Relaxed crystal structures

SrSbAs (P21/m), relaxed in r2SCAN+rVV10:
{"group": "P2_1/m", "cell": {"a": 4.493, "b": 4.236, "c": 9.223, "beta": 102.56}, "sites": [["Sr", "2e", 0.0883, 0.25, 0.1991], ["Sb", "2e", 0.7119, 0.25, 0.4873], ["As", "2e", 0.4669, 0.25, 0.9216]]}

SrSbAs (Cmcm), relaxed in r2SCAN+rVV10:
{"group": "Cmcm", "cell": {"a": 4.386, "b": 18.214, "c": 4.271}, "sites": [["Sr", "4c", 0, 0.1, 0.25], ["As", "4c", 0, 0.4627, 0.25], ["Sb", "4c", 0, 0.7462, 0.25]]}

BaSbAs (Cmcm), relaxed in r2SCAN+rVV10:
{"group": "Cmcm", "cell": {"a": 4.486, "b": 19.629, "c": 4.32}, "sites": [["Ba", "4c", 0, 0.1022, 0.25], ["As", "4c", 0, 0.4671, 0.25], ["Sb", "4c", 0, 0.7474, 0.25]]}

LaSiSb (Cmcm), relaxed in r2SCAN+rVV10:
{"group": "Cmcm", "cell": {"a": 4.389, "b": 17.838, "c": 4.064}, "sites": [["La", "4c", 0, 0.1009, 0.25], ["Si", "4c", 0, 0.4621, 0.25], ["Sb", "4c", 0, 0.7474, 0.25]]}

BaSbAs (Cmmm), relaxed in r2SCAN+rVV10:
{"group": "Cmmm", "cell": {"a": 4.335, "b": 19.608, "c": 4.481}, "sites": [["Ba", "4j", 0, 0.1478, 0.5], ["As", "4i", 0, 0.2825, 0], ["Sb", "2a", 0, 0, 0], ["Sb", "2c", 0.5, 0, 0.5]]}

LaSbAs (Cmce), relaxed in r2SCAN+rVV10:
{"group": "Cmce", "cell": {"a": 6.078, "b": 6.004, "c": 18.092}, "sites": [["La", "8f", 0, 0.6285, 0.1017], ["As", "8f", 0, 0.1144, 0.0569], ["Sb", "8e", 0.25, 0.3617, 0.25]]}

AcSbAs (Cmce), relaxed in r2SCAN+rVV10:
{"group": "Cmce", "cell": {"a": 6.231, "b": 6.119, "c": 18.811}, "sites": [["Ac", "8f", 0, 0.6263, 0.1021], ["As", "8f", 0, 0.1145, 0.0544], ["Sb", "8e", 0.25, 0.362, 0.25]]}

LaSbAs (P4/nmm), relaxed in r2SCAN+rVV10:
{"group": "P4/nmm", "origin": 2, "cell": {"a": 4.339, "c": 8.727}, "sites": [["La", "2c", 0.25, 0.25, 0.3125], ["As", "2c", 0.25, 0.25, 0.6581], ["Sb", "2a", 0.75, 0.25, 0]]}

BaGeSb (Cmcm), relaxed in r2SCAN+rVV10:
{"group": "Cmcm", "cell": {"a": 4.516, "b": 20.783, "c": 4.109}, "sites": [["Ba", "4c", 0, 0.1088, 0.25], ["Ge", "4c", 0, 0.4667, 0.25], ["Sb", "4c", 0, 0.7445, 0.25]]}
